Relaxed structures from a DFT study of interstitial H near the interface of SiO2 on Si0.75Ge0.25(001) strained to Si

They can include metastable forms and reference structures, such as a clean host or a free molecule. Learned potentials proposed many of the starting structures, and made any amorphous part.

A periodic cell (Ge20H7O69Si113, net moment 1 μB), relaxed in r2SCAN:
209
Lattice="10.8886 0 0 0 10.8886 0 0.5327 0.1803 30.2467" pbc="T T T"
O 2.802 8.206 0.137
O 8.322 2.71 0.232
Si 4.398 4.119 0.629
Si 1.649 7.108 0.582
Si 3.926 9.327 0.609
Si 1.272 1.298 0.703
Si 7.243 1.57 0.749
Si 7.441 7.386 0.747
Si 9.137 9.108 0.732
Si 9.432 3.785 0.818
Si 2.806 5.424 1.84
Si 2.824 0.054 1.949
Si 8.309 5.527 1.946
Si 5.563 8.212 1.928
Si 5.678 2.775 2.046
Si 0.089 8.207 1.955
Si 8.287 10.855 2.08
Si 0.039 2.631 2.172
Si 4.208 1.41 3.314
Si 1.497 4.089 3.319
Si 4.195 6.781 3.254
Si 1.477 9.56 3.317
Si 6.996 4.157 3.386
Si 9.695 6.798 3.351
Si 6.836 9.563 3.383
Si 9.603 1.29 3.5
Si 2.867 2.768 4.707
Ge 5.529 5.455 4.737
Si 2.857 8.181 4.656
Si 8.278 8.176 4.662
Ge 5.505 0.033 4.779
Si 8.302 2.76 4.771
Ge 0.134 5.435 4.771
Ge 0.136 10.833 4.804
Ge 1.518 1.393 6.146
Si 4.164 4.108 6.146
Ge 6.949 6.842 6.137
Si 4.162 9.502 6.128
Si 9.568 9.51 6.095
Ge 6.906 1.436 6.173
Si 9.663 4.053 6.168
Ge 1.496 6.884 6.154
Si 5.522 2.782 7.548
Si 8.297 5.408 7.508
Si 5.547 8.194 7.522
Si 2.865 10.877 7.52
Si 8.285 10.892 7.51
Si 11.015 2.722 7.554
Si 2.844 5.475 7.553
Si 10.843 8.303 7.695
H 9.88 9.281 8.515
Si 9.653 1.342 8.903
Si 4.197 1.375 8.873
Si 1.526 4.051 8.894
Si 6.954 4.07 8.9
Si 9.628 6.715 8.917
Si 4.225 6.82 8.912
Si 1.554 9.529 8.923
Si 6.941 9.52 8.88
Si 8.3 8.132 10.229
Si 2.894 2.727 10.278
Si 8.314 2.724 10.284
Ge 5.591 5.429 10.299
Ge 11.019 5.364 10.286
Si 2.89 8.185 10.292
Ge 5.545 10.895 10.26
Ge 11.034 10.86 10.309
Si 9.613 9.459 11.635
Ge 1.537 1.382 11.703
Ge 6.9 1.406 11.7
Si 9.656 4.043 11.716
Si 4.227 4.063 11.696
Ge 1.519 6.785 11.673
Ge 6.973 6.835 11.718
Si 4.186 9.568 11.695
Si 10.943 8.097 13.011
Si 5.558 8.233 13.02
Si 8.237 10.811 12.98
Si 11.042 2.717 13.072
Si 2.916 5.426 13.072
Si 8.337 5.425 13.102
Si 2.867 10.903 13.142
Si 5.545 2.775 13.163
Si 9.61 1.275 14.257
Si 1.427 9.424 14.318
Si 1.56 4.059 14.422
Si 4.266 6.881 14.384
Si 6.894 9.524 14.436
Si 6.983 4.126 14.51
Si 9.655 6.792 14.504
Si 4.194 1.416 14.567
Si 10.904 10.742 15.592
Si 8.38 2.642 15.708
Si 2.806 8.154 15.712
Ge 11.096 5.411 15.833
Ge 5.774 5.734 15.848
Si 8.282 8.213 15.811
Ge 5.591 10.915 15.91
Si 3.032 2.969 15.953
O 1.079 0.886 16.298
Si 10.082 3.611 16.988
Si 4.213 4.598 17.092
Si 1.819 6.573 17.139
Si 3.964 9.612 17.095
Si 9.427 9.75 17.106
Si 7.307 1.156 17.162
Si 0.816 1.999 17.447
O 2.324 2.617 17.453
Ge 6.943 7.177 17.504
O 3.033 5.602 17.661
O 8.378 10.899 17.661
H 3.037 10.541 17.801
H 9.648 3.974 18.35
O 5.023 3.974 18.359
O 10.003 8.965 18.43
O 6.811 2.006 18.465
O 1.114 7.213 18.46
Si 5.343 8.566 18.613
O 11.209 1.196 18.764
Si 6.326 3.406 19.118
O 7.553 4.475 19.156
O 9.596 6.416 19.199
Si 10.638 7.671 19.184
Si 8.014 6.029 19.384
O 5.939 9.859 19.458
O 4.753 7.538 19.758
Si 10.923 1.238 20.351
O 5.851 3.118 20.62
O 9.332 1.183 20.711
O 11.039 8.139 20.68
O 0.671 2.612 20.882
O 4.645 0.801 21.015
O 7.744 6.338 20.97
Si 5.637 10.418 20.955
O 0.702 10.783 20.981
O 3.258 2.987 21.236
Si 4.557 7.678 21.366
Si 4.713 2.355 21.469
O 1.582 4.979 21.625
Si 10.932 9.447 21.626
O 7.036 10.904 21.576
O 3.031 7.28 21.72
Si 8.592 0.266 21.839
Si 1.778 3.359 21.783
O 4.929 9.207 21.778
O 9.351 9.725 21.876
O 5.512 6.676 22.19
Si 7.009 6.12 22.404
Si 2.324 6.084 22.547
O 6.988 4.561 22.866
O 5.202 2.539 23.005
O 0.783 9.174 23.027
O 8.736 0.994 23.268
O 1.514 2.832 23.285
O 3.47 5.255 23.337
O 7.688 6.981 23.597
O 1.339 6.698 23.664
Si 6.201 3.514 23.832
H 1.969 3.24 24.029
Si 0.656 8.062 24.19
O 10.008 7.739 24.478
Si 8.086 1.221 24.721
O 7.202 2.576 24.685
O 5.339 4.383 24.894
Si 3.915 5.133 24.876
Si 8.569 7.226 24.932
O 7.184 10.809 25.127
O 2.745 4.215 25.534
O 1.336 8.606 25.533
O 4.03 6.589 25.553
O 9.315 1.442 25.748
O 8.701 5.819 25.741
O 7.952 8.377 25.901
O 5.433 8.841 25.935
Si 6.878 9.569 26.136
H 2.805 10.603 26.053
O 0.748 2.706 26.378
Si 4.536 7.678 26.643
Si 2.133 9.449 26.659
Si 2.024 3.583 26.835
Si 10.147 2.248 26.866
O 9.344 3.621 27.21
Si 8.954 5.199 27.216
O 3.247 8.424 27.283
O 3.102 2.633 27.571
O 5.271 4.173 27.647
O 6.92 10.205 27.633
O 1.619 4.805 27.801
O 5.396 6.853 27.752
O 1.096 9.984 27.783
O 10.168 6.046 27.91
O 5.36 1.466 27.959
O 10.343 1.209 28.1
O 7.591 5.371 28.061
Si 4.555 2.837 28.243
Si 6.008 5.463 28.324
Si 6.144 0.25 28.703
Si 0.567 5.551 28.77
Si 11.015 10.788 28.797
O 9.908 9.761 29.4
O 1.367 6.754 29.496
O 5.093 10.206 29.513
H 7.688 7.34 29.558
O 7.209 0.95 29.69
O 4.408 3.131 29.833
O 10.904 4.472 29.831
O 5.747 5.383 29.93
H 2.321 2.426 29.959
O 0.94 0.364 30.112

A periodic cell (Ge20H7O69Si113, charge -1), relaxed in r2SCAN:
209
Lattice="10.8886 0 0 0 10.8886 0 0.5327 0.1803 30.2467" pbc="T T T"
O 2.815 8.198 0.138
O 8.333 2.699 0.232
Si 4.412 4.116 0.646
Si 1.661 7.103 0.597
Si 3.938 9.318 0.623
Si 1.293 1.285 0.722
Si 9.147 9.107 0.749
Si 7.252 1.565 0.765
Si 9.442 3.774 0.827
Si 7.46 7.382 0.76
Si 2.818 5.416 1.848
Si 5.582 8.207 1.937
Si 2.846 0.043 1.969
Si 8.322 5.514 1.957
Si 0.101 8.204 1.963
Si 5.69 2.771 2.061
Si 8.293 10.851 2.096
Si 0.046 2.614 2.176
Si 4.235 1.395 3.34
Si 1.505 4.072 3.321
Si 4.21 6.779 3.26
Si 1.486 9.554 3.331
Si 7.014 4.144 3.407
Si 9.708 6.789 3.358
Si 6.84 9.562 3.405
Si 9.603 1.295 3.519
Si 2.882 2.756 4.71
Ge 5.54 5.446 4.742
Si 2.873 8.171 4.654
Si 8.293 8.175 4.663
Ge 5.555 0.057 4.825
Si 8.282 2.731 4.81
Ge 0.152 5.419 4.765
Ge 0.131 10.828 4.806
Ge 1.515 1.392 6.148
Ge 6.951 6.849 6.14
Si 9.633 9.442 6.107
Si 4.161 9.514 6.12
Si 4.207 4.066 6.156
Si 9.658 4.06 6.162
Ge 1.546 6.839 6.15
Ge 7.042 1.322 6.294
Si 5.577 2.738 7.524
Si 11.016 2.743 7.549
Si 2.884 5.436 7.53
Si 8.309 5.43 7.516
Si 5.524 8.195 7.515
Si 10.987 8.176 7.53
Si 2.851 10.875 7.527
Si 8.503 10.666 7.743
H 9.467 9.646 8.644
Si 4.182 1.404 8.858
Si 9.665 1.42 8.949
Si 1.519 4.077 8.889
Si 6.937 4.093 8.89
Si 4.202 6.829 8.905
Si 9.644 6.802 8.875
Si 1.471 9.53 8.883
Si 6.853 9.514 8.922
Si 8.295 8.181 10.208
Si 2.883 2.749 10.27
Si 8.294 2.776 10.29
Ge 10.997 5.409 10.258
Ge 5.583 5.457 10.293
Si 2.848 8.211 10.262
Ge 5.492 10.924 10.267
Ge 11.016 10.889 10.31
Si 9.599 9.489 11.636
Ge 1.552 1.379 11.699
Ge 6.89 1.419 11.69
Si 4.224 4.081 11.687
Si 9.657 4.075 11.709
Ge 1.509 6.801 11.662
Ge 6.998 6.843 11.702
Si 4.157 9.571 11.689
Si 10.932 8.115 13.001
Si 5.559 8.239 12.994
Si 8.226 10.83 12.982
Si 11.044 2.728 13.051
Si 2.909 5.442 13.061
Si 8.335 5.435 13.106
Si 5.538 2.787 13.156
Si 2.866 10.91 13.152
Si 9.605 1.297 14.25
Si 1.415 9.436 14.317
Si 1.555 4.07 14.41
Si 4.264 6.897 14.369
Si 6.878 9.537 14.425
Si 6.978 4.135 14.505
Si 9.649 6.809 14.499
Si 4.192 1.427 14.567
Si 10.893 10.758 15.586
Si 8.373 2.654 15.708
Si 2.802 8.166 15.705
Ge 11.092 5.423 15.823
Ge 5.766 5.744 15.837
Si 8.272 8.229 15.803
Si 3.026 2.982 15.944
Ge 5.585 10.925 15.912
O 1.071 0.888 16.308
Si 10.076 3.626 16.983
Si 4.208 4.61 17.082
Si 1.817 6.581 17.127
Si 3.958 9.62 17.096
Si 9.417 9.763 17.097
Si 7.303 1.165 17.16
Si 0.81 2.015 17.441
O 2.318 2.631 17.449
Ge 6.936 7.187 17.495
O 3.031 5.613 17.662
O 8.373 10.91 17.669
H 3.034 10.54 17.817
O 5.017 3.985 18.354
H 9.655 3.985 18.35
O 9.998 8.976 18.423
O 6.806 2.015 18.468
O 1.112 7.221 18.453
Si 5.342 8.572 18.608
O 11.207 1.223 18.77
Si 6.32 3.417 19.11
O 7.547 4.486 19.158
O 9.592 6.427 19.196
Si 10.634 7.681 19.17
Si 8.007 6.042 19.374
O 5.94 9.862 19.463
O 4.759 7.544 19.765
Si 10.918 1.251 20.352
O 5.844 3.131 20.615
O 9.328 1.193 20.718
O 11.038 8.146 20.669
O 0.664 2.619 20.904
O 4.646 0.807 21.017
O 7.745 6.346 20.968
Si 5.638 10.424 20.955
O 0.697 10.791 20.977
O 3.254 2.987 21.243
Si 4.564 7.685 21.37
Si 4.714 2.362 21.466
O 1.588 4.985 21.629
Si 10.929 9.451 21.614
O 7.034 10.913 21.582
O 3.039 7.286 21.727
Si 8.592 0.27 21.841
Si 1.778 3.365 21.794
O 4.931 9.215 21.784
O 9.348 9.727 21.868
O 5.519 6.687 22.202
Si 7.018 6.127 22.404
Si 2.329 6.089 22.551
O 6.995 4.567 22.865
O 5.207 2.546 23.002
O 0.782 9.178 23.015
O 8.743 0.986 23.274
O 1.519 2.847 23.299
O 3.472 5.261 23.345
O 7.707 6.983 23.596
O 1.335 6.704 23.66
Si 6.208 3.518 23.831
H 1.975 3.256 24.043
Si 0.663 8.075 24.186
O 10.017 7.759 24.491
Si 8.093 1.22 24.727
O 7.209 2.577 24.679
O 5.347 4.387 24.892
Si 3.921 5.134 24.883
Si 8.579 7.231 24.937
O 7.188 10.811 25.134
O 2.753 4.212 25.538
O 1.366 8.623 25.513
O 4.037 6.59 25.558
O 8.719 5.824 25.742
O 9.322 1.445 25.75
O 7.953 8.379 25.902
O 5.436 8.842 25.944
Si 6.88 9.572 26.148
H 2.826 10.609 26.077
O 0.758 2.704 26.382
Si 4.541 7.676 26.654
Si 2.142 9.452 26.665
Si 2.033 3.582 26.845
Si 10.157 2.248 26.873
O 9.353 3.623 27.205
Si 8.967 5.202 27.22
O 3.248 8.419 27.288
O 3.113 2.634 27.576
O 5.282 4.17 27.647
O 6.926 10.207 27.64
O 1.625 4.809 27.8
O 5.402 6.848 27.756
O 1.084 9.977 27.769
O 10.181 6.047 27.911
O 5.366 1.461 27.961
O 10.352 1.207 28.102
O 7.598 5.372 28.051
Si 4.567 2.835 28.254
Si 6.017 5.458 28.334
Si 6.149 0.248 28.719
Si 0.576 5.548 28.783
Si 11.024 10.786 28.805
O 9.917 9.766 29.411
O 1.378 6.749 29.504
O 5.098 10.199 29.516
H 7.711 7.337 29.568
O 7.214 0.952 29.697
O 4.427 3.13 29.838
O 10.906 4.46 29.825
O 5.763 5.376 29.935
H 2.35 2.419 29.987
O 0.979 0.359 30.094

A periodic cell (Ge20H7O69Si113, charge -1), relaxed in r2SCAN:
209
Lattice="10.8886 0 0 0 10.8886 0 0.5327 0.1803 30.2467" pbc="T T T"
O 2.815 8.207 0.142
O 8.33 2.717 0.241
Si 4.413 4.123 0.644
Si 1.663 7.109 0.597
Si 3.938 9.327 0.628
Si 1.29 1.291 0.709
Si 7.255 1.575 0.768
Si 9.442 3.79 0.834
Si 7.461 7.388 0.759
Si 9.149 9.113 0.751
Si 2.821 5.425 1.847
Si 5.586 8.215 1.935
Si 2.832 0.049 1.969
Si 8.325 5.533 1.969
Si 0.1 8.207 1.966
Si 5.692 2.781 2.061
Si 8.298 10.861 2.098
Si 0.052 2.621 2.167
Si 4.22 1.413 3.327
Si 1.506 4.079 3.316
Si 4.22 6.786 3.257
Si 1.472 9.561 3.338
Si 7.006 4.164 3.409
Si 9.704 6.813 3.379
Si 6.854 9.56 3.405
Si 9.615 1.305 3.516
Si 2.88 8.18 4.641
Si 2.883 2.771 4.712
Si 8.288 8.189 4.708
Ge 5.518 0.034 4.79
Si 8.326 2.782 4.796
Ge 0.137 5.406 4.76
Ge 5.552 5.472 4.76
Ge 0.126 10.839 4.825
Ge 1.526 1.399 6.144
Ge 1.546 6.835 6.106
Si 4.157 9.509 6.131
Ge 6.94 1.425 6.179
Si 4.204 4.09 6.158
Si 9.649 4.098 6.214
Ge 6.987 6.829 6.183
Si 9.608 9.49 6.162
Si 11.011 2.723 7.541
Si 2.865 5.447 7.54
Si 0.147 8.193 7.467
Si 5.537 8.19 7.51
Si 2.861 10.888 7.532
Si 8.289 10.883 7.545
Si 5.578 2.789 7.56
Si 8.43 5.547 7.621
Si 4.202 1.404 8.865
Si 9.634 1.377 8.911
Si 1.526 4.035 8.884
Si 7 4.133 8.876
Si 4.204 6.832 8.908
Si 1.484 9.525 8.865
Si 6.872 9.549 8.885
Si 9.868 7.013 9.105
H 10.775 7.924 10.116
Si 8.214 8.204 10.232
Si 2.888 2.727 10.269
Si 8.289 2.749 10.283
Ge 11.033 5.319 10.292
Ge 5.574 5.428 10.277
Si 2.83 8.188 10.266
Ge 5.505 10.918 10.268
Ge 10.985 10.854 10.276
Si 9.586 9.462 11.624
Ge 1.522 1.362 11.67
Ge 6.894 1.407 11.699
Si 9.654 4.03 11.717
Si 4.225 4.059 11.69
Ge 1.521 6.753 11.673
Ge 6.948 6.831 11.699
Si 4.152 9.554 11.673
Si 10.932 8.085 12.976
Si 5.541 8.232 13.005
Si 8.235 10.822 12.982
Si 11.037 2.698 13.063
Si 2.929 5.42 13.077
Si 8.333 5.43 13.085
Si 2.846 10.893 13.127
Si 5.539 2.772 13.154
Si 9.599 1.28 14.266
Si 1.402 9.414 14.302
Si 1.559 4.047 14.408
Si 4.265 6.88 14.385
Si 6.877 9.53 14.42
Si 6.978 4.131 14.496
Si 9.648 6.799 14.489
Si 4.178 1.413 14.551
Si 10.891 10.736 15.587
Si 8.371 2.652 15.707
Si 2.793 8.155 15.699
Ge 11.089 5.407 15.81
Ge 5.771 5.733 15.844
Si 8.267 8.216 15.795
Si 3.024 2.966 15.943
Ge 5.575 10.915 15.9
O 1.072 0.864 16.309
Si 10.079 3.614 16.982
Si 4.205 4.597 17.08
Si 1.81 6.569 17.118
Si 3.951 9.608 17.09
Si 9.41 9.749 17.094
Si 7.294 1.158 17.15
Si 0.809 1.997 17.436
O 2.319 2.609 17.449
Ge 6.937 7.177 17.495
O 3.024 5.6 17.654
O 8.364 10.901 17.657
H 3.031 10.528 17.817
O 5.009 3.976 18.358
H 9.666 3.979 18.351
O 1.103 7.21 18.443
O 9.983 8.963 18.425
O 6.798 2.004 18.462
Si 5.338 8.562 18.602
O 11.203 1.213 18.768
Si 6.317 3.407 19.107
O 7.545 4.474 19.155
O 9.591 6.413 19.2
Si 10.629 7.67 19.166
Si 8.005 6.031 19.372
O 5.934 9.854 19.457
O 4.755 7.537 19.761
Si 10.917 1.244 20.349
O 5.846 3.122 20.615
O 9.326 1.186 20.717
O 11.04 8.138 20.664
O 0.663 2.611 20.902
Si 5.635 10.416 20.948
O 4.644 0.799 21.014
O 7.741 6.337 20.966
O 0.695 10.785 20.975
O 3.254 2.98 21.241
Si 4.561 7.679 21.365
Si 4.714 2.355 21.463
O 1.587 4.978 21.627
Si 10.928 9.444 21.609
O 7.032 10.904 21.577
O 3.035 7.281 21.725
Si 8.589 0.262 21.837
Si 1.778 3.358 21.79
O 4.928 9.208 21.78
O 9.347 9.719 21.864
O 5.515 6.682 22.199
Si 7.014 6.122 22.401
Si 2.325 6.084 22.547
O 6.99 4.563 22.866
O 5.205 2.539 23
O 0.779 9.172 23.012
O 8.738 0.977 23.272
O 1.52 2.841 23.298
O 3.469 5.259 23.345
O 7.701 6.98 23.595
O 1.329 6.697 23.656
Si 6.204 3.513 23.829
H 1.977 3.252 24.039
Si 0.659 8.069 24.182
O 10.013 7.758 24.49
Si 8.093 1.219 24.725
O 7.207 2.574 24.677
O 5.341 4.379 24.892
Si 3.92 5.134 24.882
Si 8.574 7.229 24.934
O 7.19 10.812 25.142
O 2.749 4.22 25.542
O 1.363 8.616 25.51
O 4.044 6.591 25.555
O 9.325 1.45 25.745
O 8.716 5.822 25.739
O 7.948 8.375 25.903
O 5.433 8.848 25.95
H 2.821 10.605 26.075
Si 6.881 9.572 26.152
O 0.759 2.707 26.389
Si 4.54 7.678 26.653
Si 2.138 9.447 26.661
Si 2.035 3.585 26.848
Si 10.156 2.25 26.872
O 9.353 3.624 27.207
Si 8.969 5.204 27.218
O 3.244 8.415 27.287
O 3.12 2.637 27.573
O 5.288 4.174 27.648
O 6.928 10.205 27.647
O 1.631 4.807 27.811
O 5.403 6.852 27.757
O 1.077 9.973 27.764
O 10.187 6.05 27.902
O 5.374 1.467 27.962
O 10.347 1.206 28.1
O 7.604 5.379 28.054
Si 4.572 2.84 28.253
Si 6.021 5.464 28.333
Si 6.154 0.254 28.722
Si 0.578 5.556 28.782
Si 11.022 10.785 28.8
O 9.915 9.768 29.413
O 1.379 6.759 29.502
O 5.098 10.213 29.524
H 7.716 7.341 29.567
O 7.22 0.959 29.699
O 4.429 3.136 29.837
O 10.9 4.478 29.83
O 5.767 5.382 29.935
H 2.348 2.422 29.972
O 0.981 0.359 30.086

A periodic cell (Ge20H7O69Si113, charge -1), relaxed in r2SCAN:
209
Lattice="10.8886 0 0 0 10.8886 0 0.5327 0.1803 30.2467" pbc="T T T"
O 2.796 8.21 0.142
O 8.313 2.722 0.241
Si 4.383 4.124 0.636
Si 1.638 7.116 0.594
Si 3.918 9.331 0.629
Si 1.269 1.292 0.706
Si 7.428 7.402 0.738
Si 9.118 9.118 0.721
Si 7.234 1.58 0.762
Si 9.427 3.793 0.835
Si 2.793 5.423 1.841
Si 8.301 5.551 1.945
Si 0.059 8.22 1.945
Si 5.56 8.217 1.937
Si 2.809 0.052 1.966
Si 5.665 2.785 2.049
Si 8.275 10.858 2.087
Si 10.922 2.62 2.171
Si 4.181 6.786 3.247
Si 4.197 1.417 3.317
Si 1.486 4.081 3.319
Si 1.423 9.569 3.318
Si 6.982 4.189 3.371
Si 9.678 6.823 3.367
Si 6.833 9.561 3.401
Si 9.592 1.295 3.511
Si 2.826 8.188 4.601
Si 2.862 2.771 4.708
Si 8.298 2.804 4.74
Ge 0.118 5.422 4.75
Ge 5.514 5.464 4.73
Si 8.278 8.197 4.704
Ge 5.488 0.036 4.774
Ge 0.098 10.831 4.838
Ge 6.913 1.462 6.129
Si 4.179 4.096 6.15
Ge 6.932 6.847 6.148
Ge 1.52 6.851 6.117
Si 4.105 9.505 6.083
Ge 1.506 1.397 6.152
Si 9.652 4.069 6.178
Si 9.588 9.48 6.194
Si 8.276 0.07 7.479
Si 5.536 2.774 7.543
Si 8.3 5.437 7.525
Si 2.862 5.459 7.536
Si 5.456 8.202 7.455
Si 10.992 8.169 7.535
Si 2.851 10.872 7.523
Si 11.002 2.735 7.554
Si 6.624 9.805 8.618
Si 4.167 1.401 8.863
Si 9.63 1.371 8.91
Si 1.529 4.059 8.893
Si 6.951 4.085 8.896
Si 9.717 6.728 8.882
Si 4.199 6.838 8.911
Si 1.484 9.516 8.887
H 7.592 8.815 9.542
Ge 5.471 0.074 10.289
Si 8.306 2.744 10.293
Si 2.891 2.756 10.266
Ge 5.582 5.446 10.28
Ge 11.035 5.36 10.278
Si 2.853 8.199 10.277
Ge 11.002 10.862 10.287
Si 8.564 7.923 10.468
Ge 1.553 1.365 11.678
Ge 6.911 1.403 11.712
Si 9.667 4.047 11.714
Si 4.242 4.069 11.695
Ge 1.53 6.774 11.681
Si 9.688 9.479 11.722
Si 4.175 9.552 11.687
Ge 6.986 6.76 11.767
Si 10.989 8.09 13.049
Si 5.579 8.235 13.001
Si 8.244 10.81 12.993
Si 11.057 2.705 13.051
Si 2.941 5.424 13.074
Si 8.354 5.388 13.139
Si 2.877 10.891 13.137
Si 5.555 2.779 13.165
Si 9.633 1.269 14.26
Si 1.471 9.409 14.35
Si 1.58 4.046 14.411
Si 4.294 6.879 14.379
Si 6.905 9.515 14.438
Si 6.996 4.099 14.538
Si 9.67 6.783 14.512
Si 4.203 1.41 14.558
Si 10.923 10.731 15.594
Si 8.404 2.622 15.724
Si 2.853 8.149 15.736
Ge 11.122 5.402 15.829
Si 8.296 8.201 15.814
Si 3.047 2.96 15.948
Ge 5.79 5.726 15.851
Ge 5.609 10.916 15.909
O 1.092 0.87 16.318
Si 10.102 3.609 16.991
Si 4.229 4.587 17.089
Si 1.846 6.561 17.142
Si 3.997 9.616 17.114
Si 9.442 9.736 17.103
Si 7.332 1.14 17.171
Si 0.833 1.997 17.45
O 2.342 2.609 17.456
Ge 6.957 7.167 17.51
O 3.052 5.584 17.678
O 8.391 10.875 17.68
H 3.063 10.534 17.826
O 5.044 3.958 18.356
H 9.675 3.97 18.356
O 10.025 8.952 18.43
O 6.835 1.991 18.48
O 1.133 7.193 18.468
Si 5.373 8.565 18.623
O 0.335 1.204 18.776
Si 6.345 3.394 19.118
O 7.57 4.465 19.173
O 9.611 6.406 19.215
Si 10.656 7.659 19.182
Si 8.025 6.023 19.386
O 5.978 9.846 19.487
O 4.766 7.541 19.77
Si 10.929 1.238 20.357
O 5.861 3.111 20.621
O 9.337 1.181 20.722
O 11.054 8.133 20.681
O 0.672 2.609 20.905
O 4.655 0.793 21.022
O 7.753 6.337 20.976
Si 5.653 10.413 20.971
O 0.706 10.781 20.987
O 3.264 2.978 21.232
Si 4.566 7.679 21.373
Si 4.721 2.351 21.466
O 1.594 4.977 21.624
Si 10.938 9.441 21.623
O 7.041 10.911 21.61
O 3.039 7.283 21.727
Si 1.789 3.357 21.788
O 4.938 9.205 21.796
Si 8.603 0.262 21.851
O 9.356 9.717 21.873
O 5.517 6.672 22.198
Si 7.017 6.12 22.407
Si 2.33 6.083 22.548
O 6.995 4.561 22.87
O 5.203 2.541 23.005
O 0.785 9.171 23.028
O 8.76 0.981 23.283
O 1.537 2.838 23.295
O 3.474 5.256 23.34
O 7.69 6.983 23.603
O 1.335 6.693 23.659
Si 6.205 3.513 23.832
H 1.986 3.256 24.038
Si 0.657 8.059 24.19
O 10.009 7.742 24.481
Si 8.094 1.218 24.728
O 7.208 2.572 24.677
O 5.342 4.382 24.894
Si 3.919 5.136 24.88
Si 8.569 7.23 24.939
O 7.187 10.811 25.134
O 2.744 4.226 25.538
O 4.036 6.595 25.548
O 1.344 8.599 25.53
O 8.701 5.823 25.746
O 9.317 1.443 25.758
O 7.954 8.383 25.906
O 5.434 8.844 25.936
Si 6.877 9.574 26.148
H 2.805 10.599 26.051
O 0.746 2.718 26.369
Si 4.538 7.68 26.645
Si 2.131 9.447 26.661
Si 2.022 3.591 26.839
Si 10.152 2.256 26.871
O 9.344 3.626 27.208
Si 8.954 5.204 27.223
O 3.248 8.424 27.283
O 3.101 2.636 27.562
O 5.269 4.173 27.643
O 6.91 10.208 27.642
O 5.398 6.851 27.748
O 1.613 4.809 27.805
O 1.085 9.985 27.77
O 10.169 6.051 27.91
O 5.352 1.465 27.958
O 10.359 1.223 28.103
O 7.588 5.369 28.059
Si 4.551 2.839 28.247
Si 6.004 5.461 28.33
Si 6.137 0.256 28.719
Si 0.564 5.556 28.782
Si 11.013 10.79 28.799
O 9.889 9.776 29.383
O 1.366 6.763 29.493
H 7.668 7.354 29.549
O 5.086 10.216 29.528
O 7.207 0.967 29.687
O 4.398 3.136 29.829
O 10.895 4.478 29.836
H 2.312 2.412 29.95
O 5.739 5.383 29.929
O 0.949 0.348 30.106
